Relaxed crystal structures

V3Sn (Pm-3n), no spin, relaxed in r2SCAN:
{"group": "Pm-3n", "cell": {"a": 4.935}, "sites": [["V", "6c", 0.25, 0, 0.5], ["Sn", "2a", 0, 0, 0]]}

Ti3SnB4 (P-6m2), relaxed in r2SCAN:
{"group": "P-6m2", "cell": {"a": 3.07, "c": 10.926}, "sites": [["Sn", "1a", 0, 0, 0], ["Ti", "2h", "1/3", "2/3", 0.2126], ["Ti", "1d", "1/3", "2/3", 0.5], ["B", "2g", 0, 0, 0.3526], ["B", "2i", "2/3", "1/3", 0.3519]]}

Ti3SnB4 (Pmmm), relaxed in r2SCAN:
{"group": "Pmmm", "cell": {"a": 3.002, "b": 3.15, "c": 9.846}, "sites": [["Sn", "1e", 0, 0.5, 0], ["Ti", "1c", 0, 0, 0.5], ["Ti", "2s", 0.5, 0, 0.2336], ["B", "2t", 0.5, 0.5, 0.4076], ["B", "2r", 0, 0.5, 0.3236]]}

Ti3SnB4 (Pmmm), no spin, relaxed in r2SCAN:
{"group": "Pmmm", "cell": {"a": 3.028, "b": 3.116, "c": 10.328}, "sites": [["Sn", "1f", 0.5, 0.5, 0], ["Ti", "1c", 0, 0, 0.5], ["Ti", "2s", 0.5, 0, 0.2456], ["B", "2t", 0.5, 0.5, 0.4119], ["B", "2r", 0, 0.5, 0.3308]]}

Ti3SnB4 (R-3m), relaxed in r2SCAN:
{"group": "R-3m", "cell": {"a": 3.072, "c": 32.939}, "sites": [["Sn", "3a", 0, 0, 0], ["Ti", "3b", 0, 0, 0.5], ["Ti", "6c", 0, 0, 0.4051], ["B", "6c", 0, 0, 0.118], ["B", "6c", 0, 0, 0.2157]]}

Ti2VSnB4 (P-6m2), relaxed in r2SCAN:
{"group": "P-6m2", "cell": {"a": 3.061, "c": 10.662}, "sites": [["Sn", "1a", 0, 0, 0], ["Ti", "2h", "1/3", "2/3", 0.2178], ["V", "1d", "1/3", "2/3", 0.5], ["B", "2g", 0, 0, 0.3584], ["B", "2i", "2/3", "1/3", 0.3577]]}
